Relaxed surfaces of V6C4Si (P63/mmc)

Miller indices refer to the conventional cell with roughly a = 2.9 Å, c = 30.7 Å. A slab's termination, or an adsorbate's site, needn't be the most stable one. Unless it was free, the lattice is the bulk crystal's, which may come from another functional.

A (0001) slab with Si beyond the crystal's formula (8 C, 3 Si and 12 V atoms), relaxed in r2SCAN:
23
Lattice="2.9243 0 0 -1.4621 2.5325 0 0 0 45.071" pbc="T T F"
Si 0 1.688 7.106
V 0 0 9.233
C 1.462 0.844 10.276
V 0 1.688 11.513
C 0 0 12.747
V 1.462 0.844 13.806
V 0 1.688 16.015
C 0 0 17.074
V 1.462 0.844 18.316
C 0 1.688 19.531
V 0 0 20.613
Si 1.462 0.844 22.535
V 0 0 24.458
C 0 1.688 25.54
V 1.462 0.844 26.755
C 0 0 27.997
V 0 1.688 29.056
V 1.462 0.844 31.265
C 0 0 32.324
V 0 1.688 33.558
C 1.462 0.844 34.795
V 0 0 35.838
Si 0 1.688 37.965

A (0001) slab (8 C, 2 Si and 12 V atoms), relaxed in r2SCAN:
22
Lattice="2.9243 0 0 -1.4621 2.5325 0 0 0 42.8471" pbc="T T F"
V 0 1.688 7.348
C 0 0 8.311
V 1.462 0.844 9.597
C 0 1.688 10.795
V 0 0 11.884
Si 1.462 0.844 13.794
V 0 0 15.715
C 0 1.688 16.799
V 1.462 0.844 18.016
C 0 0 19.259
V 0 1.688 20.312
V 1.462 0.844 22.535
C 0 0 23.589
V 0 1.688 24.831
C 1.462 0.844 26.048
V 0 0 27.132
Si 0 1.688 29.053
V 0 0 30.963
C 1.462 0.844 32.052
V 0 1.688 33.25
C 0 0 34.536
V 1.462 0.844 35.499

A (0001) slab with C2SiV4 beyond the crystal's formula (10 C, 3 Si and 16 V atoms), relaxed in r2SCAN:
29
Lattice="2.9243 0 0 -1.4621 2.5325 0 0 0 53.514" pbc="T T F"
V 1.462 0.844 7.435
C 0 1.688 8.451
V 0 0 9.603
Si 1.462 0.844 11.515
V 0 0 13.42
C 0 1.688 14.505
V 1.462 0.844 15.718
C 0 0 16.963
V 0 1.688 18.015
V 1.462 0.844 20.241
C 0 0 21.293
V 0 1.688 22.536
C 1.462 0.844 23.753
V 0 0 24.836
Si 0 1.688 26.757
V 0 0 28.678
C 1.462 0.844 29.761
V 0 1.688 30.978
C 0 0 32.221
V 1.462 0.844 33.273
V 0 1.688 35.499
C 0 0 36.551
V 1.462 0.844 37.796
C 0 1.688 39.009
V 0 0 40.094
Si 1.462 0.844 41.999
V 0 0 43.91
C 0 1.688 45.063
V 1.462 0.844 46.079
